Relaxed surfaces of RaPS3 (P-3m1)

Miller indices refer to the conventional cell with roughly a = 6.8 Å, c = 6.3 Å. A slab's termination, or an adsorbate's site, needn't be the most stable one. Unless it was free, the lattice is the bulk crystal's, which may come from another functional.

A (0001) slab (6 P, 6 Ra and 18 S atoms), relaxed in r2SCAN+rVV10 with the first 10 atoms held:
30
Lattice="6.7609 0 0 -3.3805 5.8551 0 0 0 31.689" pbc="T T F"
S 1.709 0.987 14.272
S 5.052 0.987 14.272
S 3.38 3.882 14.272
Ra 0 3.903 14.368
P 0 0 14.729
P 0 0 16.96
Ra 3.38 1.952 17.321
S 0 1.973 17.417
S -1.672 4.869 17.417
S 1.672 4.869 17.417
S 1.691 0.976 7.879
S 5.07 0.976 7.879
S 3.38 3.903 7.879
Ra 0 3.903 8.262
P 0 0 8.376
P 0 0 10.604
Ra 3.38 1.952 10.95
S 0 1.967 11.103
S -1.677 4.872 11.103
S 1.677 4.872 11.103
S 1.703 0.983 20.586
S 5.058 0.983 20.586
S 3.38 3.888 20.586
Ra 0 3.903 20.739
P 0 0 21.085
P 0 0 23.313
Ra 3.38 1.952 23.427
S 0 1.952 23.81
S -1.69 4.879 23.81
S 1.69 4.879 23.81
